Relaxed structures from a DFT study of MoO2(acac) adsorbed on Mo(110)

They can include metastable forms and reference structures, such as a clean host or a free molecule. Learned potentials proposed many of the starting structures, and made any amorphous part.

A slab (C5H7Mo101O4), relaxed in rev-vdW-DF2 with the first 50 atoms held:
117
Lattice="13.6343 0 0 -4.5448 12.8545 0 0 0 25" pbc="T T F"
Mo 0 0 6
Mo 2.727 0 6
Mo 5.454 0 6
Mo 8.181 0 6
Mo 10.907 0 6
Mo -0.909 2.571 6
Mo 1.818 2.571 6
Mo 4.545 2.571 6
Mo 7.272 2.571 6
Mo 9.998 2.571 6
Mo -1.818 5.142 6
Mo 0.909 5.142 6
Mo 3.636 5.142 6
Mo 6.363 5.142 6
Mo 9.089 5.142 6
Mo -2.727 7.713 6
Mo 0 7.713 6
Mo 2.727 7.713 6
Mo 5.454 7.713 6
Mo 8.181 7.713 6
Mo -3.636 10.284 6
Mo -0.909 10.284 6
Mo 1.818 10.284 6
Mo 4.545 10.284 6
Mo 7.272 10.284 6
Mo 0.909 1.286 8.226
Mo 3.636 1.286 8.226
Mo 6.363 1.286 8.226
Mo 9.089 1.286 8.226
Mo 11.816 1.286 8.226
Mo 0 3.856 8.226
Mo 2.727 3.856 8.226
Mo 5.454 3.856 8.226
Mo 8.181 3.856 8.226
Mo 10.907 3.856 8.226
Mo -0.909 6.427 8.226
Mo 1.818 6.427 8.226
Mo 4.545 6.427 8.226
Mo 7.272 6.427 8.226
Mo 9.999 6.427 8.226
Mo -1.818 8.998 8.226
Mo 0.909 8.998 8.226
Mo 3.636 8.998 8.226
Mo 6.363 8.998 8.226
Mo 9.089 8.998 8.226
Mo -2.727 11.569 8.226
Mo 0 11.569 8.226
Mo 2.727 11.569 8.226
Mo 5.454 11.569 8.226
Mo 8.181 11.569 8.226
Mo 10.933 0.041 10.425
Mo 4.55 2.567 10.447
Mo 6.365 5.143 10.449
Mo -0.013 7.701 10.441
Mo 2.679 7.679 10.427
Mo 4.563 10.28 10.445
Mo 0.01 -0.001 10.452
Mo -0.901 2.587 10.465
Mo 1.824 2.564 10.455
Mo 7.27 2.557 10.455
Mo 9.99 2.583 10.461
Mo 0.905 5.125 10.465
Mo 3.639 5.135 10.457
Mo 11.805 5.147 10.459
Mo 9.082 5.152 10.452
Mo -2.731 7.726 10.45
Mo 5.433 7.719 10.462
Mo 8.158 7.732 10.467
Mo -0.893 10.282 10.47
Mo 1.831 10.272 10.466
Mo 7.251 10.304 10.471
Mo 9.992 10.282 10.453
Mo -1.804 12.843 10.455
Mo 0.927 12.836 10.463
Mo 3.669 12.836 10.47
Mo 0.931 1.289 12.596
Mo 3.644 1.298 12.571
Mo 6.371 1.301 12.568
Mo 9.078 1.338 12.594
Mo 11.844 1.33 12.551
Mo 2.732 3.829 12.588
Mo 5.462 3.839 12.592
Mo 0.006 3.85 12.595
Mo 8.18 3.873 12.6
Mo 10.903 3.878 12.601
Mo -0.955 6.42 12.57
Mo 1.791 6.391 12.593
Mo 4.583 6.369 12.565
Mo 7.28 6.415 12.594
Mo 9.98 6.435 12.594
Mo 3.607 8.865 12.605
Mo -1.843 8.991 12.59
Mo 9.093 9.006 12.595
Mo -2.723 11.569 12.578
Mo 8.221 11.588 12.573
Mo 0.855 8.976 12.69
Mo 2.738 11.536 12.674
Mo 0.015 11.582 12.674
Mo 5.515 11.703 12.709
Mo 6.378 8.999 12.825
Mo 4.594 10.275 14.639
H -0.476 12.131 14.591
H 2.135 6.035 14.714
O 3.371 8.542 14.692
C 1.342 10.721 14.699
O 5.376 11.977 14.684
C 2.03 8.258 14.763
O 6.076 9.157 14.777
O 2.645 11.208 14.782
C 1.08 9.304 14.928
C 1.762 6.899 15.344
C 0.323 11.675 15.284
H 0.145 9.053 15.431
H 0.699 6.737 15.557
H 0.839 12.544 15.709
H -0.295 11.182 16.049
H 2.357 6.778 16.267

A slab (C5H7Mo101O4), relaxed in rev-vdW-DF2 with the first 50 atoms held:
117
Lattice="13.6343 0 0 -4.5448 12.8545 0 0 0 25" pbc="T T F"
Mo 0 0 6
Mo 2.727 0 6
Mo 5.454 0 6
Mo 8.181 0 6
Mo 10.907 0 6
Mo -0.909 2.571 6
Mo 1.818 2.571 6
Mo 4.545 2.571 6
Mo 7.272 2.571 6
Mo 9.998 2.571 6
Mo -1.818 5.142 6
Mo 0.909 5.142 6
Mo 3.636 5.142 6
Mo 6.363 5.142 6
Mo 9.089 5.142 6
Mo -2.727 7.713 6
Mo 0 7.713 6
Mo 2.727 7.713 6
Mo 5.454 7.713 6
Mo 8.181 7.713 6
Mo -3.636 10.284 6
Mo -0.909 10.284 6
Mo 1.818 10.284 6
Mo 4.545 10.284 6
Mo 7.272 10.284 6
Mo 0.909 1.286 8.226
Mo 3.636 1.286 8.226
Mo 6.363 1.286 8.226
Mo 9.089 1.286 8.226
Mo 11.816 1.286 8.226
Mo 0 3.856 8.226
Mo 2.727 3.856 8.226
Mo 5.454 3.856 8.226
Mo 8.181 3.856 8.226
Mo 10.907 3.856 8.226
Mo -0.909 6.427 8.226
Mo 1.818 6.427 8.226
Mo 4.545 6.427 8.226
Mo 7.272 6.427 8.226
Mo 9.999 6.427 8.226
Mo -1.818 8.998 8.226
Mo 0.909 8.998 8.226
Mo 3.636 8.998 8.226
Mo 6.363 8.998 8.226
Mo 9.089 8.998 8.226
Mo -2.727 11.569 8.226
Mo 0 11.569 8.226
Mo 2.727 11.569 8.226
Mo 5.454 11.569 8.226
Mo 8.181 11.569 8.226
Mo 2.727 0 10.448
Mo -0.905 2.616 10.435
Mo 4.548 2.572 10.442
Mo 4.521 10.249 10.418
Mo 1.79 10.282 10.442
Mo 10.9 0.008 10.458
Mo 13.626 0.014 10.46
Mo 1.825 2.575 10.453
Mo 7.288 2.562 10.474
Mo 10.001 2.559 10.485
Mo -1.806 5.145 10.454
Mo 3.647 5.146 10.455
Mo 6.375 5.138 10.451
Mo 9.105 5.121 10.476
Mo 0.922 5.151 10.464
Mo -0.006 7.712 10.461
Mo 2.717 7.702 10.462
Mo 5.469 7.71 10.459
Mo 8.18 7.711 10.454
Mo 10.903 7.709 10.452
Mo -3.64 10.294 10.46
Mo -0.913 10.287 10.457
Mo 7.288 10.281 10.473
Mo 3.621 12.832 10.45
Mo 0.912 12.852 10.461
Mo 3.614 8.97 12.534
Mo 5.424 11.479 12.532
Mo 0.988 1.255 12.57
Mo 3.628 1.286 12.6
Mo 6.264 1.348 12.574
Mo 11.919 1.331 12.644
Mo 0.032 3.858 12.609
Mo 2.755 3.87 12.583
Mo 5.444 3.878 12.575
Mo 1.822 6.436 12.59
Mo 4.561 6.431 12.601
Mo -0.906 6.454 12.58
Mo 7.276 6.478 12.576
Mo 10.025 6.456 12.586
Mo -1.806 9.02 12.601
Mo 0.899 9.012 12.599
Mo 9.15 8.96 12.594
Mo -2.754 11.562 12.6
Mo 0.025 11.564 12.601
Mo 8.184 3.884 12.671
Mo 10.901 3.875 12.745
Mo 6.41 9.002 12.661
Mo 8.184 11.528 12.715
Mo 2.699 11.587 12.663
Mo 9.022 1.258 12.77
O 4.148 12.251 13.996
O 6.731 11.052 14.145
Mo 10.596 0.15 14.451
H 0.591 3.437 14.623
H 7.466 4.153 14.619
C 9.508 3.159 14.746
O 12.125 1.567 14.788
O 9.3 1.781 14.816
C 12.048 2.952 14.794
C 10.833 3.674 14.998
C -0.313 3.567 15.304
C 8.349 3.938 15.316
H -0.426 4.631 15.544
H 10.912 4.656 15.466
H 8.663 4.916 15.701
H 7.87 3.342 16.109
H 0.025 3.014 16.197

A slab (C5H7Mo101O4), relaxed in rev-vdW-DF2 with the first 50 atoms held:
117
Lattice="13.6343 0 0 -4.5448 12.8545 0 0 0 25" pbc="T T F"
Mo 0 0 6
Mo 2.727 0 6
Mo 5.454 0 6
Mo 8.181 0 6
Mo 10.907 0 6
Mo -0.909 2.571 6
Mo 1.818 2.571 6
Mo 4.545 2.571 6
Mo 7.272 2.571 6
Mo 9.998 2.571 6
Mo -1.818 5.142 6
Mo 0.909 5.142 6
Mo 3.636 5.142 6
Mo 6.363 5.142 6
Mo 9.089 5.142 6
Mo -2.727 7.713 6
Mo 0 7.713 6
Mo 2.727 7.713 6
Mo 5.454 7.713 6
Mo 8.181 7.713 6
Mo -3.636 10.284 6
Mo -0.909 10.284 6
Mo 1.818 10.284 6
Mo 4.545 10.284 6
Mo 7.272 10.284 6
Mo 0.909 1.286 8.226
Mo 3.636 1.286 8.226
Mo 6.363 1.286 8.226
Mo 9.089 1.286 8.226
Mo 11.816 1.286 8.226
Mo 0 3.856 8.226
Mo 2.727 3.856 8.226
Mo 5.454 3.856 8.226
Mo 8.181 3.856 8.226
Mo 10.907 3.856 8.226
Mo -0.909 6.427 8.226
Mo 1.818 6.427 8.226
Mo 4.545 6.427 8.226
Mo 7.272 6.427 8.226
Mo 9.999 6.427 8.226
Mo -1.818 8.998 8.226
Mo 0.909 8.998 8.226
Mo 3.636 8.998 8.226
Mo 6.363 8.998 8.226
Mo 9.089 8.998 8.226
Mo -2.727 11.569 8.226
Mo 0 11.569 8.226
Mo 2.727 11.569 8.226
Mo 5.454 11.569 8.226
Mo 8.181 11.569 8.226
Mo 10.913 0.018 10.438
Mo 4.54 2.577 10.445
Mo 9.99 2.586 10.447
Mo 2.692 7.697 10.418
Mo -3.629 10.279 10.443
Mo -1.811 12.848 10.45
Mo 8.2 0.01 10.468
Mo 1.814 2.567 10.453
Mo 7.274 2.566 10.47
Mo 12.722 2.573 10.461
Mo -1.817 5.143 10.464
Mo 0.904 5.128 10.457
Mo 3.639 5.139 10.45
Mo 6.363 5.143 10.458
Mo 9.087 5.141 10.459
Mo -2.724 7.711 10.453
Mo -0.007 7.708 10.453
Mo 5.453 7.71 10.457
Mo 8.168 7.712 10.465
Mo -0.888 10.276 10.47
Mo 1.803 10.293 10.473
Mo 4.546 10.298 10.468
Mo 7.282 10.26 10.463
Mo 0.917 12.847 10.477
Mo 9.089 12.845 10.457
Mo 11.827 1.311 12.545
Mo 0.919 1.297 12.597
Mo 3.609 1.307 12.57
Mo 6.261 1.363 12.578
Mo 8.191 3.829 12.596
Mo 10.89 3.85 12.602
Mo -0.003 3.853 12.597
Mo 2.719 3.863 12.602
Mo 5.442 3.881 12.601
Mo -0.91 6.414 12.587
Mo 1.838 6.416 12.553
Mo 4.566 6.416 12.588
Mo 7.26 6.446 12.608
Mo 9.988 6.41 12.594
Mo -1.848 8.963 12.572
Mo 3.619 8.978 12.552
Mo 9.114 8.98 12.59
Mo -2.743 11.555 12.565
Mo 5.558 11.554 12.58
Mo 8.239 11.563 12.588
Mo 9.057 1.255 12.675
Mo 0.907 8.997 12.744
Mo -0.036 11.522 12.693
Mo 6.405 8.994 12.776
Mo 2.683 11.642 12.775
O 4.307 12.459 13.963
O 6.101 10.331 14.306
Mo 4.113 10.396 14.528
H -0.626 12.144 14.597
C 0.995 10.551 14.716
O 2.206 11.245 14.828
C 1.027 9.128 15.097
H 0.056 8.688 15.34
C -0.15 11.36 15.289
H 2.579 6.338 15.639
C 2.133 8.426 15.612
O 3.358 8.874 15.637
H -0.976 10.728 15.636
H 0.233 11.988 16.109
H 0.916 6.725 16.188
C 1.96 7.061 16.202
H 2.338 7.062 17.236

A slab (C5H7Mo101O4), relaxed in rev-vdW-DF2 with the first 50 atoms held:
117
Lattice="13.6343 0 0 -4.5448 12.8545 0 0 0 25" pbc="T T F"
Mo 0 0 6
Mo 2.727 0 6
Mo 5.454 0 6
Mo 8.181 0 6
Mo 10.907 0 6
Mo -0.909 2.571 6
Mo 1.818 2.571 6
Mo 4.545 2.571 6
Mo 7.272 2.571 6
Mo 9.998 2.571 6
Mo -1.818 5.142 6
Mo 0.909 5.142 6
Mo 3.636 5.142 6
Mo 6.363 5.142 6
Mo 9.089 5.142 6
Mo -2.727 7.713 6
Mo 0 7.713 6
Mo 2.727 7.713 6
Mo 5.454 7.713 6
Mo 8.181 7.713 6
Mo -3.636 10.284 6
Mo -0.909 10.284 6
Mo 1.818 10.284 6
Mo 4.545 10.284 6
Mo 7.272 10.284 6
Mo 0.909 1.286 8.226
Mo 3.636 1.286 8.226
Mo 6.363 1.286 8.226
Mo 9.089 1.286 8.226
Mo 11.816 1.286 8.226
Mo 0 3.856 8.226
Mo 2.727 3.856 8.226
Mo 5.454 3.856 8.226
Mo 8.181 3.856 8.226
Mo 10.907 3.856 8.226
Mo -0.909 6.427 8.226
Mo 1.818 6.427 8.226
Mo 4.545 6.427 8.226
Mo 7.272 6.427 8.226
Mo 9.999 6.427 8.226
Mo -1.818 8.998 8.226
Mo 0.909 8.998 8.226
Mo 3.636 8.998 8.226
Mo 6.363 8.998 8.226
Mo 9.089 8.998 8.226
Mo -2.727 11.569 8.226
Mo 0 11.569 8.226
Mo 2.727 11.569 8.226
Mo 5.454 11.569 8.226
Mo 8.181 11.569 8.226
Mo 8.199 0.025 10.442
Mo 3.634 5.152 10.445
Mo -0.019 7.688 10.436
Mo -3.632 10.286 10.446
Mo -0.921 10.26 10.438
Mo 1.788 10.252 10.425
Mo 7.276 10.275 10.443
Mo -4.532 12.849 10.443
Mo 0.896 12.848 10.443
Mo -0.905 2.567 10.461
Mo 1.818 2.57 10.453
Mo 4.534 2.575 10.451
Mo 7.276 2.58 10.492
Mo 9.996 2.593 10.455
Mo 0.912 5.14 10.46
Mo 6.365 5.149 10.471
Mo 9.078 5.146 10.461
Mo 11.812 5.143 10.467
Mo 2.72 7.708 10.457
Mo 5.436 7.731 10.471
Mo 8.179 7.713 10.459
Mo 10.894 7.706 10.466
Mo 4.546 10.279 10.491
Mo -1.797 12.844 10.465
Mo 6.376 12.846 10.463
Mo 2.672 11.599 12.512
Mo 0.922 1.287 12.591
Mo 3.641 1.321 12.601
Mo 9.151 1.251 12.629
Mo 11.872 1.321 12.57
Mo 6.29 1.365 12.639
Mo 0.009 3.868 12.598
Mo 2.715 3.862 12.607
Mo 5.36 3.949 12.589
Mo 10.899 3.869 12.572
Mo -0.905 6.429 12.576
Mo 1.83 6.418 12.591
Mo 7.279 6.392 12.594
Mo 9.969 6.399 12.604
Mo 4.512 6.479 12.604
Mo -1.85 8.981 12.563
Mo 0.946 9.023 12.626
Mo 6.373 9.014 12.605
Mo 9.076 8.995 12.59
Mo -2.694 11.568 12.598
Mo 8.223 11.566 12.577
Mo 8.135 3.796 12.713
Mo 3.644 9.06 12.747
Mo 5.599 11.583 12.69
Mo -0.046 11.551 12.769
O 7.756 2.04 14.054
O 5.067 12.708 14.283
O 3.134 10.5 14.373
Mo 7.642 0.019 14.535
C 0.688 10.235 14.636
C 2.043 9.635 14.65
C 0.38 11.655 15.001
H -0.05 9.556 15.089
O 1.446 12.434 15.412
H 3.325 8.196 15.647
H -1.668 11.242 15.586
C 2.362 8.707 15.802
H 3.426 0.05 15.926
H 1.581 7.94 15.906
C -0.812 11.849 15.918
H 2.421 9.285 16.743
H -0.547 11.554 16.951
